Relaxed point defects in Ge2TeSe7Li8 (Pm)

Each is one defect in a periodic cell, named by the atoms that it adds and removes. Nearby atoms may have rearranged, and its site needn't be the most stable one. Unless it was free, the lattice is the bulk crystal's, which may come from another functional.

Li in place of one Se atom (Ge6Li25Se20Te3, charge +3), loosely relaxed in r2SCAN+rVV10:
54
Lattice="-6.2231 0 -8.1257 -6.1574 -8.2929 -0.0003 -6.0917 8.2929 8.125" pbc="T T T"
Li -10.737 -6.407 -6.329
Se -12.024 -4.222 -6.165
Li -7.904 -2.565 -5.904
Li -13.99 -5.721 -5.757
Te -6.597 -0.005 -5.739
Ge -10.86 -4.194 -4.085
Se -9.602 -2.186 -4.134
Se -9.656 2.043 -4.094
Se -9.585 -6.206 -4.043
Li -7.747 -2.154 -2.396
Li -8.035 -5.401 -2.279
Li -13.787 -2.347 -2.296
Li -7.779 2.361 -2.319
Se -12.077 -4.173 -2.064
Se -5.968 -4.033 -2.066
Se -12.633 -0.028 -2.056
Se -12.106 4.135 -2.065
Se -6.52 0.067 -2.006
Li -10.835 -1.854 -1.884
Li -4.754 -1.701 -1.847
Li -10.839 1.767 -1.825
Li -4.747 1.84 -1.803
Li -10.534 6.064 -1.833
Se -9.003 -2.077 -0.144
Se -2.87 -1.974 -0.067
Se -9.041 2.04 -0.082
Se -9.01 -6.197 0.017
Se -15.048 -2.037 0.002
Ge -13.804 -0.018 -0.005
Ge -7.842 -0.006 -0.047
Se -15.03 2.019 0.028
Ge -1.964 0.049 0.528
Li -10.782 -2.141 1.592
Li -10.82 2.105 1.633
Li -10.729 6.385 1.705
Li -4.696 -1.941 1.837
Li -4.713 1.858 1.836
Li -7.722 -2.596 2.033
Se -5.919 4.091 1.995
Se -12.066 4.199 1.979
Li -7.821 2.512 2.114
Te -12.439 -0.026 2.245
Te -6.652 -0.034 2.255
Li -13.864 2.391 2.318
Li -7.736 5.866 2.276
Li -9.497 -0.01 3.173
Se -9.381 -2.38 3.985
Ge -4.695 4.028 4.01
Ge -10.877 4.286 4.009
Se -9.581 6.261 4.021
Se -9.463 2.355 4.069
Li -7.584 2.232 5.845
Li -7.911 5.558 5.755
Li -10.547 2.274 6.393

Li in place of one Te atom (Ge6Li25Se21Te2, charge +1), loosely relaxed in r2SCAN+rVV10:
54
Lattice="-6.2231 0 -8.1257 -6.1574 -8.2929 -0.0003 -6.0917 8.2929 8.125" pbc="T T T"
Li -10.745 -6.389 -6.46
Se -12.026 -4.138 -6.21
Li -7.816 -2.443 -6.034
Te -6.526 0.012 -5.981
Se -9.578 -6.195 -4.158
Ge -10.818 -4.159 -4.162
Se -9.515 -2.185 -4.199
Se -9.539 2.269 -4.221
Li -7.754 -5.984 -2.388
Li -7.707 -2.27 -2.425
Li -7.693 2.325 -2.432
Li -13.849 -2.188 -2.303
Se -12.088 -4.124 -2.176
Se -5.971 -4.154 -2.12
Se -6.449 0.013 -2.096
Se -12.137 4.103 -2.14
Li -10.787 -1.815 -1.966
Se -12.547 -0.014 -2.02
Li -10.79 1.782 -1.99
Li -4.692 -1.83 -1.886
Li -4.69 1.87 -1.896
Li -10.829 6.32 -1.662
Se -8.936 -2.039 -0.165
Se -8.959 2.03 -0.19
Se -8.982 -6.244 -0.146
Se -15.057 -1.972 -0.072
Se -2.847 -2.013 -0.131
Ge -7.713 0.004 -0.091
Se -15.027 1.982 -0.076
Ge -1.632 0.011 -0.048
Ge -13.534 -0.001 0.259
Li -10.707 -2.058 1.527
Li -10.737 2.045 1.498
Li -4.568 -1.882 1.729
Li -4.573 1.944 1.691
Li -10.696 6.384 1.677
Se -12.059 4.105 1.954
Se -5.921 4.204 1.959
Li -7.71 -5.785 2.084
Li -7.713 -2.456 2.119
Li -7.772 2.445 2.071
Li -14.048 2.585 2.108
Li -7.88 5.74 2.083
Te -6.477 0.03 2.175
Se -9.578 -2.07 3.923
Se -9.577 2.098 3.912
Ge -10.854 4.124 3.998
Ge -4.685 4.181 3.99
Se -9.515 6.073 3.978
Li -10.934 0.013 4.139
Li -7.643 2.131 5.804
Li -7.689 5.925 5.782
Se -12.535 -0.017 6.054
Li -10.755 1.939 6.484

Li in place of one Te atom (Ge6Li25Se21Te2, charge +3), loosely relaxed in r2SCAN+rVV10:
54
Lattice="-6.2231 0 -8.1257 -6.1574 -8.2929 -0.0003 -6.0917 8.2929 8.125" pbc="T T T"
Li -10.75 -6.449 -6.368
Se -11.931 -4.197 -6.235
Li -7.704 -2.48 -6.045
Te -6.483 -0.03 -5.969
Ge -10.776 -4.127 -4.174
Se -9.446 -2.182 -4.228
Se -9.465 -6.142 -4.135
Se -9.477 2.185 -4.149
Li -3.191 -0.002 -2.766
Li -13.811 -2.34 -2.642
Li -7.577 -2.201 -2.52
Li -7.594 2.286 -2.447
Li -7.727 -5.82 -2.296
Se -12.058 -4.057 -2.194
Se -12.536 0.064 -2.184
Se -5.891 -4.149 -2.149
Se -6.189 0.041 -2.066
Se -11.927 4.204 -2.087
Li -10.664 -1.859 -1.977
Li -10.652 1.961 -1.871
Li -4.767 -2.028 -1.596
Li -4.742 2.115 -1.623
Ge -14.152 0.009 -0.611
Se -8.791 -2.019 -0.251
Se -2.739 -2.063 -0.154
Se -15.072 -2.036 -0.236
Se -8.923 -6.257 -0.087
Ge -7.536 -0.008 -0.084
Ge -1.549 -0.001 -0.058
Se -15.054 2.041 -0.118
Se -8.78 2.021 -0.145
Li -10.482 -2.188 1.531
Li -4.445 -1.946 1.692
Li -10.44 2.026 1.682
Li -10.699 6.394 1.665
Li -4.466 1.879 1.767
Se -11.881 4.08 1.919
Li -7.607 -2.499 2.043
Se -5.787 4.134 1.962
Li -7.804 5.538 2.09
Li -7.655 -5.814 2.157
Te -6.319 -0.057 2.182
Li -7.583 2.344 2.151
Li -13.909 2.662 2.194
Se -9.465 -2.073 3.829
Se -9.398 6.123 3.929
Se -9.408 2.162 3.982
Ge -10.724 4.13 4
Ge -4.514 4.179 3.988
Li -7.518 2.488 5.659
Li -7.58 5.859 5.764
Se -12.682 0.035 5.93
Li -10.798 -1.743 6.038
Li -10.816 1.839 6.165

Li in place of one Te atom (Ge6Li25Se21Te2, charge -1), loosely relaxed in r2SCAN+rVV10:
54
Lattice="-6.2231 0 -8.1257 -6.1574 -8.2929 -0.0003 -6.0917 8.2929 8.125" pbc="T T T"
Li -10.738 -6.457 -6.462
Se -12.056 -4.173 -6.195
Li -7.749 -2.48 -6.092
Te -6.589 0.018 -5.911
Se -9.545 -6.182 -4.161
Ge -10.787 -4.163 -4.171
Se -9.488 -2.177 -4.234
Se -9.597 2.261 -4.176
Li -7.613 -2.34 -2.452
Li -7.611 -5.876 -2.364
Li -7.736 2.354 -2.371
Li -13.862 -2.132 -2.313
Se -12.094 -4.113 -2.187
Se -5.807 -4.064 -2.149
Li -4.612 -1.748 -2.104
Se -6.504 0.047 -2.112
Li -10.734 -1.858 -1.993
Se -12.45 -0.056 -1.939
Li -4.673 1.849 -1.938
Li -10.855 1.883 -1.874
Li -10.859 6.295 -1.627
Se -8.927 -2.063 -0.16
Se -2.857 -1.992 -0.193
Se -9.006 -6.211 -0.142
Se -15.044 -2.066 -0.076
Ge -7.72 -0.003 -0.088
Se -15.003 1.889 -0.059
Se -8.971 2.019 -0.099
Ge -1.653 0.029 -0.005
Ge -13.541 -0.092 0.31
Li -10.783 -2.144 1.472
Li -4.542 -1.994 1.655
Li -4.593 1.982 1.688
Li -10.702 2.079 1.702
Li -10.661 6.429 1.781
Se -11.992 4.164 1.902
Se -6.052 4.131 1.958
Li -7.748 -5.806 2.12
Te -6.367 -0.042 2.109
Li -13.977 2.679 2.075
Li -7.752 -2.444 2.162
Li -7.932 5.813 2.19
Li -7.872 2.265 2.291
Se -9.769 -2.056 3.905
Li -11.493 -0.151 3.931
Se -9.662 1.479 3.934
Ge -10.396 4.202 3.943
Se -9.311 6.881 3.91
Ge -4.792 4.159 3.988
Li -7.748 1.916 5.715
Li -7.705 6.151 5.665
Se -6.079 4.101 5.944
Se -12.378 0.07 6.279
Li -10.65 2 6.301

Li in place of one Te atom (Ge6Li25Se21Te2, charge +2, atomic moments summing to 0.6 μB), loosely relaxed in r2SCAN+rVV10:
54
Lattice="-6.2231 0 -8.1257 -6.1574 -8.2929 -0.0003 -6.0917 8.2929 8.125" pbc="T T T"
Li -10.719 -6.431 -6.444
Se -11.948 -4.184 -6.239
Li -7.707 -2.488 -6.069
Te -6.466 -0.032 -6.006
Ge -10.798 -4.121 -4.175
Se -9.433 -2.201 -4.239
Se -9.46 2.206 -4.175
Se -9.48 -6.132 -4.149
Li -3.18 -0.016 -2.813
Li -13.832 -2.187 -2.526
Li -7.591 -2.219 -2.502
Li -7.616 2.319 -2.436
Li -7.712 -5.844 -2.328
Se -5.892 -4.163 -2.155
Se -12.079 -4.032 -2.206
Se -6.201 0.042 -2.06
Se -12.504 0.06 -2.14
Se -11.943 4.166 -2.106
Li -10.693 -1.776 -2
Li -10.683 1.878 -1.913
Li -4.743 2.132 -1.661
Li -4.765 -2.035 -1.642
Se -15.071 -2.01 -0.229
Se -8.812 -2.015 -0.241
Se -2.76 -2.047 -0.167
Ge -13.801 0.007 -0.155
Se -8.803 2.015 -0.152
Se -8.93 -6.25 -0.105
Ge -7.552 -0.005 -0.071
Ge -1.555 0.003 -0.084
Se -15.055 2.036 -0.135
Li -10.532 -2.117 1.545
Li -10.667 6.362 1.608
Li -4.462 -1.929 1.698
Li -10.492 1.99 1.667
Li -4.477 1.887 1.763
Se -11.908 4.068 1.924
Se -5.786 4.148 1.948
Li -7.825 5.578 1.964
Li -7.649 -5.821 2.137
Li -7.636 -2.498 2.073
Li -13.961 2.638 2.083
Te -6.351 -0.042 2.183
Li -7.606 2.381 2.153
Se -9.475 -2.067 3.841
Se -9.388 6.099 3.912
Se -9.422 2.143 3.965
Ge -10.721 4.113 3.988
Ge -4.524 4.188 3.982
Li -7.541 2.352 5.745
Li -7.577 5.823 5.749
Se -12.679 0.02 5.918
Li -10.739 -1.761 6.118
Li -10.736 1.803 6.214

Li in place of one Ge atom (Ge5Li25Se21Te3, charge -3), loosely relaxed in r2SCAN+rVV10:
54
Lattice="-6.2231 0 -8.1257 -6.1574 -8.2929 -0.0003 -6.0917 8.2929 8.125" pbc="T T T"
Li -10.823 -6.497 -6.311
Se -12.079 -4.204 -6.141
Li -7.769 -2.292 -6.144
Te -6.489 -0.009 -5.726
Se -9.563 -2.135 -4.16
Se -9.562 2.125 -4.166
Se -9.494 -6.058 -4.113
Ge -10.837 -4.133 -4.131
Li -7.692 -2.307 -2.418
Li -7.671 2.233 -2.449
Li -13.868 -2.256 -2.314
Li -7.693 -6.162 -2.208
Se -5.958 -4.185 -2.178
Se -12.151 -4.126 -2.145
Se -12.039 4.163 -2.088
Se -12.579 0.019 -2.014
Se -6.453 -0.012 -2.021
Li -10.808 -1.865 -1.907
Li -10.79 1.864 -1.887
Li -4.571 -1.926 -1.761
Li -4.563 1.89 -1.789
Se -8.998 -6.007 -0.123
Se -2.831 -2.277 -0.102
Se -15.127 -2.019 -0.069
Se -8.999 -1.995 -0.092
Li -1.656 0.002 -0.092
Se -15.142 2.008 -0.08
Se -8.968 2.039 -0.088
Ge -13.86 0.014 0.024
Ge -7.712 0.002 -0.03
Li -4.486 -2.012 1.611
Li -4.478 1.953 1.599
Li -10.725 -1.863 1.795
Li -10.707 1.907 1.792
Li -10.734 6.512 1.828
Se -11.919 4.164 1.949
Li -7.72 -6.024 1.975
Se -5.85 4.184 2.016
Li -7.725 -2.548 2.094
Li -7.692 2.447 2.149
Li -13.919 2.598 2.14
Te -6.406 -0.02 2.193
Li -7.745 5.847 2.191
Te -12.681 0.037 2.327
Se -9.406 -2.212 3.971
Se -9.398 2.181 3.987
Ge -4.584 4.122 4.032
Ge -10.723 4.161 4.01
Se -9.401 6.104 4.039
Se -12.443 -0.003 5.814
Li -7.648 2.361 5.849
Li -7.61 6.155 5.957
Li -10.764 -1.716 6.226
Li -10.792 1.755 6.22

Li in place of one Ge atom (Ge5Li25Se21Te3, charge -2, atomic moments summing to 0.6 μB), relaxed in r2SCAN+rVV10:
54
Lattice="-6.2231 0 -8.1257 -6.1574 -8.2929 -0.0003 -6.0917 8.2929 8.125" pbc="T T T"
Li -10.812 -6.458 -6.354
Se -12.075 -4.208 -6.126
Li -7.791 -2.41 -6.071
Te -6.552 -0.016 -5.832
Se -9.542 -6.125 -4.099
Ge -10.842 -4.158 -4.107
Se -9.555 -2.17 -4.145
Se -9.573 2.116 -4.15
Li -7.693 -2.337 -2.385
Li -7.684 2.262 -2.419
Li -13.866 -2.264 -2.315
Li -7.671 -6.134 -2.225
Se -5.94 -4.184 -2.152
Se -12.137 -4.131 -2.122
Se -12.032 4.171 -2.087
Se -12.592 0.021 -2.015
Se -6.412 -0.01 -2.046
Li -10.82 -1.855 -1.9
Li -10.807 1.866 -1.875
Li -4.572 -1.942 -1.722
Li -4.566 1.911 -1.741
Li -1.836 0.005 -0.298
Se -8.948 -5.985 -0.087
Se -2.783 -2.287 -0.073
Se -15.117 -2.022 -0.063
Se -8.985 -1.996 -0.115
Ge -7.721 0.003 -0.072
Se -15.135 2.008 -0.073
Se -8.96 2.032 -0.107
Ge -13.868 0.009 0.012
Li -4.478 -2.027 1.628
Li -4.483 1.985 1.611
Li -10.71 -1.871 1.782
Li -10.688 1.915 1.787
Li -10.73 6.457 1.776
Se -11.934 4.157 1.972
Se -5.847 4.193 2.02
Li -7.755 -5.924 2.061
Li -7.714 -2.528 2.084
Te -6.384 -0.017 2.117
Li -7.678 2.451 2.135
Li -13.916 2.552 2.168
Li -7.744 5.859 2.222
Te -12.648 0.037 2.29
Se -9.394 -2.208 3.965
Se -9.383 2.217 3.984
Ge -4.576 4.135 4.031
Ge -10.72 4.177 4.023
Se -9.462 6.174 4.043
Se -12.438 0.001 5.902
Li -7.639 2.372 5.85
Li -7.589 6.129 5.928
Li -10.744 -1.73 6.217
Li -10.766 1.765 6.208

Ge in place of one Se atom (Ge7Li24Se20Te3, charge -2), loosely relaxed in r2SCAN+rVV10:
54
Lattice="-6.2231 0 -8.1257 -6.1574 -8.2929 -0.0003 -6.0917 8.2929 8.125" pbc="T T T"
Li -10.683 -6.383 -6.506
Te -6.438 -0.036 -6.352
Se -12.068 -4.152 -6.2
Li -7.815 -2.435 -6.165
Ge -10.854 -4.159 -4.153
Se -9.52 -2.191 -4.201
Se -9.486 2.093 -4.208
Se -9.603 -6.149 -4.14
Li -7.617 -6.024 -2.351
Li -7.807 -2.257 -2.304
Li -13.825 -2.236 -2.273
Se -12.588 -0.045 -2.341
Li -7.802 2.384 -2.293
Se -12.109 -4.12 -2.145
Se -5.998 -4.04 -2.115
Se -6.584 0.061 -2.066
Se -12.044 4.001 -2.14
Li -10.851 -1.803 -1.981
Li -10.827 1.695 -1.987
Li -4.738 -1.758 -1.907
Li -4.722 1.88 -1.898
Li -10.652 6.164 -1.712
Ge -1.573 -0.01 -0.511
Se -9.08 -6.259 -0.178
Se -2.965 -2.004 -0.175
Se -9.148 2.022 -0.052
Se -14.911 -2.116 -0.014
Se -9.148 -1.95 -0.048
Ge -7.84 0.042 -0.035
Se -14.913 2.022 -0.036
Ge -13.448 -0.037 0.065
Li -10.617 6.316 1.63
Li -4.602 -1.857 1.717
Li -4.582 1.904 1.694
Li -7.714 -5.951 1.984
Li -10.827 -1.707 2
Li -10.84 1.764 1.99
Se -12.007 4.099 1.999
Se -5.806 4.212 1.984
Li -7.776 -2.502 2.108
Li -7.797 2.603 2.121
Te -6.573 0.042 2.198
Li -13.845 2.319 2.25
Li -7.668 5.995 2.277
Te -12.657 0.012 3.299
Se -9.37 -2.284 4.046
Ge -4.552 4.081 4
Ge -10.783 4.235 4.031
Se -9.518 6.222 4.005
Se -9.416 2.317 4.052
Li -7.598 2.169 5.83
Li -7.549 5.948 5.817
Ge -12.04 -0.016 5.948
Li -10.609 2.119 6.412

Ge in place of one Se atom (Ge7Li24Se20Te3, charge -1, atomic moments summing to 0.4 μB), loosely relaxed in r2SCAN+rVV10:
54
Lattice="-6.2231 0 -8.1257 -6.1574 -8.2929 -0.0003 -6.0917 8.2929 8.125" pbc="T T T"
Li -10.7 -6.376 -6.53
Te -6.454 -0.043 -6.315
Se -12.074 -4.133 -6.219
Li -7.806 -2.47 -6.132
Se -9.675 -6.175 -4.169
Ge -10.878 -4.155 -4.163
Se -9.514 -2.212 -4.198
Se -9.506 2.131 -4.215
Li -7.8 -5.931 -2.451
Li -7.816 -2.295 -2.282
Li -13.791 -2.225 -2.268
Se -12.571 -0.022 -2.292
Li -7.801 2.371 -2.308
Se -12.113 -4.127 -2.148
Se -6.009 -4.142 -2.123
Se -6.597 0.025 -2.075
Se -12.041 4.095 -2.14
Li -10.836 -1.802 -1.972
Li -10.814 1.733 -1.978
Li -4.776 -1.794 -1.888
Li -4.755 1.851 -1.909
Li -10.503 6.117 -1.702
Ge -1.592 -0.02 -0.443
Se -9.04 -6.273 -0.218
Se -2.921 -2.024 -0.197
Se -9.137 2.019 -0.051
Se -14.871 -2.1 0.014
Se -9.147 -1.953 -0.03
Ge -7.841 0.034 -0.041
Se -14.881 2.021 -0.014
Ge -13.418 -0.031 0.077
Li -10.632 6.299 1.607
Li -4.58 -1.855 1.717
Li -4.575 1.952 1.67
Li -7.708 -5.92 2.005
Li -10.819 -1.675 1.987
Li -10.814 1.74 1.973
Se -12.014 4.054 1.982
Se -5.808 4.264 1.982
Li -7.758 -2.465 2.118
Li -7.77 2.602 2.103
Te -6.521 0.063 2.164
Li -13.884 2.341 2.278
Li -7.699 5.987 2.312
Te -12.676 0.024 3.404
Ge -4.543 4.134 3.986
Ge -10.804 4.192 4.01
Se -9.599 6.215 3.997
Se -9.36 -2.223 4.056
Se -9.389 2.307 4.056
Li -7.75 5.776 5.741
Li -7.554 2.192 5.847
Ge -12.005 -0.029 5.942
Li -10.463 2.176 6.415

Ge in place of one Te atom (Ge7Li24Se21Te2, charge -2), relaxed in r2SCAN+rVV10:
54
Lattice="-6.2231 0 -8.1257 -6.1574 -8.2929 -0.0003 -6.0917 8.2929 8.125" pbc="T T T"
Li -10.714 -6.364 -6.456
Se -12.055 -4.141 -6.167
Li -7.782 -2.502 -5.977
Te -6.493 0.006 -5.922
Se -9.478 -6.174 -4.219
Ge -10.804 -4.185 -4.11
Se -9.527 -2.16 -4.135
Se -9.516 2.152 -4.135
Li -7.643 -6.035 -2.466
Li -7.722 -2.291 -2.318
Li -13.857 -2.216 -2.264
Li -7.718 2.326 -2.296
Se -12.108 4.13 -2.168
Se -12.082 -4.153 -2.091
Se -5.948 -4.116 -2.121
Se -12.575 -0.005 -2.002
Se -6.447 0.012 -2.009
Li -16.933 -1.859 -1.859
Li -10.839 -1.811 -1.866
Li -4.621 -1.846 -1.945
Li -10.844 1.811 -1.854
Li -4.62 1.855 -1.938
Se -8.957 -6.27 -0.127
Se -15.153 -2.016 -0.125
Se -9.004 -2.017 -0.063
Se -2.804 -2.021 -0.123
Se -15.131 2.049 -0.136
Se -8.998 2.03 -0.062
Ge -7.757 0.009 -0.007
Ge -1.544 -0.002 -0.049
Ge -13.716 0.009 0.267
Li -4.547 -1.924 1.744
Li -4.534 1.894 1.735
Li -10.654 6.369 1.688
Li -10.831 -1.745 1.816
Li -10.851 1.787 1.823
Se -5.782 4.123 1.933
Se -11.967 4.159 1.949
Li -7.712 -5.832 2.14
Li -13.786 2.329 2.056
Li -7.633 5.974 2.054
Li -7.74 -2.476 2.154
Te -6.46 0.001 2.227
Li -7.757 2.52 2.176
Ge -12.657 0.003 2.381
Se -9.404 6.188 3.914
Se -9.443 -2.181 3.994
Se -9.483 2.172 3.99
Ge -4.589 4.147 3.983
Ge -10.731 4.194 3.99
Li -7.593 6.042 5.67
Li -7.651 2.188 5.813
Se -12.501 0.007 6.098
Li -10.708 1.886 6.269

Ge in place of one Li atom (Ge7Li23Se21Te3, charge +3), loosely relaxed in r2SCAN+rVV10:
54
Lattice="-6.2231 0 -8.1257 -6.1574 -8.2929 -0.0003 -6.0917 8.2929 8.125" pbc="T T T"
Ge -10.778 -6.335 -6.338
Se -11.864 -4.182 -6.27
Li -7.831 -2.698 -5.956
Te -6.403 0.133 -5.951
Se -9.616 -6.1 -4.245
Se -9.49 -2.053 -4.119
Se -9.578 2.092 -4.131
Ge -10.807 -3.965 -4.045
Li -13.916 -2.239 -2.385
Li -7.754 2.269 -2.369
Li -7.542 -5.996 -2.305
Li -7.677 -2.333 -2.267
Se -12.1 -4.089 -2.144
Se -5.877 -4.148 -2.066
Se -6.465 -0.024 -2.058
Se -12.063 4.139 -2.083
Li -16.939 -1.893 -1.864
Se -12.748 0.094 -1.936
Li -4.625 -1.817 -1.824
Li -10.863 -1.69 -1.819
Li -10.813 1.864 -1.793
Li -4.799 1.84 -1.725
Se -8.945 -6.214 -0.157
Ge -1.543 0.076 -0.175
Se -15.123 -2.149 -0.059
Se -9.04 -2.031 -0.117
Se -2.659 -1.987 -0.054
Ge -7.761 -0.021 -0.06
Se -8.94 2.033 -0.093
Se -15.284 1.976 0.039
Ge -13.9 -0.168 0.096
Li -10.763 -1.949 1.743
Li -4.378 -1.669 1.702
Li -10.682 1.857 1.722
Li -4.583 1.862 1.74
Li -10.652 6.303 1.769
Se -5.824 4.087 1.968
Se -11.932 4.154 1.994
Li -7.898 -2.385 2.089
Li -7.729 2.429 2.122
Li -7.892 -5.685 2.16
Te -6.468 -0.086 2.194
Li -13.702 2.446 2.176
Li -7.73 5.712 2.235
Te -12.653 -0.029 2.305
Se -9.499 -2.194 3.978
Se -9.476 2.144 3.984
Ge -4.612 4.103 4.013
Ge -10.713 4.158 4.048
Se -9.476 6.171 4.023
Li -7.475 2.352 5.427
Li -7.582 5.972 5.719
Se -12.47 0.015 6.033
Li -10.722 1.852 6.153

One interstitial Li atom (Ge12Li49Se42Te6, charge +1), loosely relaxed in r2SCAN+rVV10:
109
Lattice="-6.2231 8.2929 -8.1257 -6.2231 -8.2929 -8.1257 -12.2492 8.2929 8.1247" pbc="T T T"
Te -12.698 0.007 -14.052
Se -9.524 -2.251 -12.252
Se -15.766 2.148 -12.254
Se -9.532 2.261 -12.248
Li -13.935 2.304 -10.486
Se -12.656 0.012 -10.18
Se -18.301 4.146 -10.228
Se -12.143 4.162 -10.22
Li -10.9 -1.844 -9.976
Li -10.906 1.873 -9.968
Se -9.076 -2.034 -8.199
Ge -13.937 0.008 -8.172
Ge -7.855 0.003 -8.161
Se -15.17 2.04 -8.232
Se -9.075 2.041 -8.195
Se -21.352 6.258 -8.234
Se -15.167 6.264 -8.224
Se -9.005 6.265 -8.214
Li -16.906 1.881 -6.398
Li -16.888 6.317 -6.399
Li -23.069 6.377 -6.388
Li -10.758 6.389 -6.385
Li -10.792 -1.91 -6.347
Li -10.789 1.916 -6.342
Se -18.185 4.113 -6.151
Se -5.881 -4.142 -6.148
Se -12.034 4.156 -6.143
Se -5.88 4.155 -6.147
Te -6.523 0.006 -5.993
Li -13.942 2.479 -5.971
Li -20.067 5.769 -6.047
Li -13.93 5.839 -5.959
Te -18.758 8.292 -6.016
Li -7.789 -5.836 -5.945
Li -7.806 -2.467 -5.946
Te -12.672 0.005 -5.926
Li -7.804 2.48 -5.945
Li -7.788 5.849 -5.948
Te -12.653 8.301 -5.936
Ge -10.815 -4.148 -4.102
Ge -4.696 -4.075 -4.1
Se -9.544 -2.149 -4.119
Se -3.393 -2.111 -4.131
Se -15.689 2.136 -4.135
Se -3.395 2.125 -4.129
Se -9.54 2.163 -4.116
Ge -16.959 4.128 -4.107
Ge -4.694 4.091 -4.099
Ge -10.814 4.159 -4.1
Se -15.705 6.138 -4.133
Se -9.54 6.157 -4.128
Se -15.712 10.45 -4.132
Li -20.609 8.299 -3.958
Li -13.847 -2.308 -2.376
Li -7.705 -2.275 -2.351
Li -20.002 2.288 -2.353
Li -13.845 2.317 -2.371
Li -13.856 5.994 -2.358
Li -7.708 6.011 -2.362
Li -13.859 10.598 -2.36
Li -7.703 2.302 -2.346
Li -20.029 5.806 -2.229
Li -20.033 10.783 -2.226
Se -18.191 4.106 -2.084
Se -12.073 4.155 -2.099
Se -5.916 4.155 -2.093
Se -18.852 8.297 -2.083
Se -12.616 8.298 -2.052
Se -18.195 12.483 -2.084
Se -12.599 0.005 -2.046
Se -6.444 0.013 -2.042
Li -16.952 1.807 -1.881
Li -16.977 6.448 -1.888
Li -10.81 6.466 -1.86
Li -16.978 10.145 -1.883
Li -10.811 10.131 -1.858
Li -10.803 -1.85 -1.85
Li -4.644 -1.806 -1.83
Li -4.643 1.83 -1.828
Li -10.8 1.858 -1.849
Ge -13.915 0.003 -0.081
Se -15.126 2.041 -0.105
Se -8.943 2.046 -0.096
Se -2.778 2.04 -0.088
Se -15.139 6.265 -0.112
Se -8.947 6.267 -0.109
Ge -13.896 8.296 -0.055
Se -15.136 10.328 -0.11
Ge -7.716 0.009 -0.036
Ge -1.545 0.006 -0.041
Li -16.849 1.931 1.739
Li -4.534 1.914 1.739
Li -10.667 1.976 1.726
Li -16.857 6.397 1.716
Li -10.687 6.408 1.723
Li -16.857 10.202 1.717
Se -5.814 4.144 1.981
Se -11.966 4.177 1.975
Li -13.847 2.521 2.087
Li -13.886 5.843 2.142
Li -7.72 5.825 2.149
Li -13.884 10.745 2.145
Li -7.711 2.466 2.172
Te -12.614 8.295 2.181
Ge -10.74 4.167 4.019
Se -9.467 6.158 3.985
Li -13.781 6.012 5.774
Se -12.542 8.297 6.067
Li -10.731 6.49 6.24

One Li vacancy (Ge12Li47Se42Te6, charge -1), relaxed in r2SCAN+rVV10:
107
Lattice="-6.2231 8.2929 -8.1257 -6.2231 -8.2929 -8.1257 -12.2492 8.2929 8.1247" pbc="T T T"
Te -12.631 0.063 -14.104
Se -9.595 -2.149 -12.255
Se -15.737 2.166 -12.27
Se -9.645 2.084 -12.198
Li -13.91 2.307 -10.479
Se -12.159 4.145 -10.264
Se -12.669 0.005 -10.157
Se -18.306 4.144 -10.24
Li -10.864 -1.827 -9.988
Li -10.868 1.877 -9.976
Se -9.028 -2.019 -8.202
Ge -13.95 -0.003 -8.165
Se -15.192 2.027 -8.215
Se -9.033 2.049 -8.183
Se -21.329 6.268 -8.236
Se -15.182 6.262 -8.214
Se -9.027 6.25 -8.214
Ge -7.797 0.018 -8.143
Ge -7.763 8.28 -8.132
Li -10.765 -1.909 -6.375
Li -16.924 1.91 -6.374
Li -10.771 1.908 -6.366
Li -23.053 6.44 -6.401
Li -16.932 6.381 -6.384
Li -10.754 6.372 -6.394
Se -5.887 -4.114 -6.181
Se -18.204 4.142 -6.149
Se -12.05 4.144 -6.135
Se -5.883 4.184 -6.145
Li -7.692 -5.829 -6.002
Li -7.787 2.505 -5.952
Li -20.099 5.846 -5.983
Li -13.949 5.834 -5.951
Li -7.746 5.942 -5.951
Te -18.822 8.292 -5.955
Li -7.754 -2.459 -5.93
Te -12.679 -0.002 -5.924
Te -6.505 0.037 -5.918
Li -13.965 2.464 -5.935
Te -12.65 8.295 -5.938
Ge -4.675 -4.228 -4.165
Ge -10.805 -4.146 -4.106
Se -3.386 -2.213 -4.118
Se -9.548 -2.141 -4.119
Se -15.725 2.143 -4.104
Se -9.538 2.166 -4.117
Se -3.396 2.152 -4.127
Ge -16.996 4.134 -4.095
Ge -10.818 4.159 -4.097
Ge -4.655 4.159 -4.111
Se -15.712 6.129 -4.122
Se -9.544 6.155 -4.125
Se -15.709 10.448 -4.124
Li -13.858 -2.286 -2.35
Li -7.693 -2.312 -2.356
Li -7.695 6.004 -2.355
Li -13.866 10.6 -2.352
Li -20.027 2.279 -2.336
Li -13.882 2.291 -2.303
Li -7.695 2.3 -2.343
Li -20.023 6.004 -2.34
Li -13.876 5.986 -2.334
Li -20.066 10.627 -2.349
Se -12.588 -0.008 -2.064
Se -18.259 4.145 -2.103
Se -12.082 4.148 -2.101
Se -5.917 4.151 -2.109
Se -18.238 12.444 -2.084
Se -6.444 -0.003 -2.039
Se -18.782 8.308 -2.03
Se -12.615 8.297 -2.047
Li -4.644 -1.884 -1.877
Li -10.812 -1.841 -1.852
Li -10.82 1.838 -1.858
Li -4.646 1.835 -1.851
Li -10.815 6.455 -1.86
Li -16.982 10.14 -1.85
Li -10.801 10.135 -1.879
Li -16.993 6.45 -1.848
Li -17.002 1.832 -1.743
Ge -13.896 0.039 -0.064
Se -15.126 2.028 -0.093
Se -8.965 2.03 -0.088
Se -2.813 2.011 -0.095
Se -15.142 6.281 -0.086
Se -8.969 6.255 -0.093
Se -15.115 10.343 -0.093
Ge -7.721 0.001 -0.041
Ge -13.893 8.3 -0.04
Li -10.724 1.914 1.742
Li -4.518 1.913 1.742
Li -10.726 6.334 1.739
Li -16.865 10.235 1.734
Li -16.881 6.371 1.782
Se -12.037 4.111 2.011
Se -5.823 4.144 1.987
Li -14.055 2.411 2.172
Li -7.727 2.46 2.172
Li -13.909 5.822 2.175
Li -7.731 5.824 2.167
Te -12.597 8.287 2.183
Li -13.882 10.755 2.176
Ge -10.783 4.139 4.029
Se -9.487 6.123 3.995
Li -13.808 5.99 5.78
Se -12.56 8.285 6.074
Li -10.75 6.469 6.279
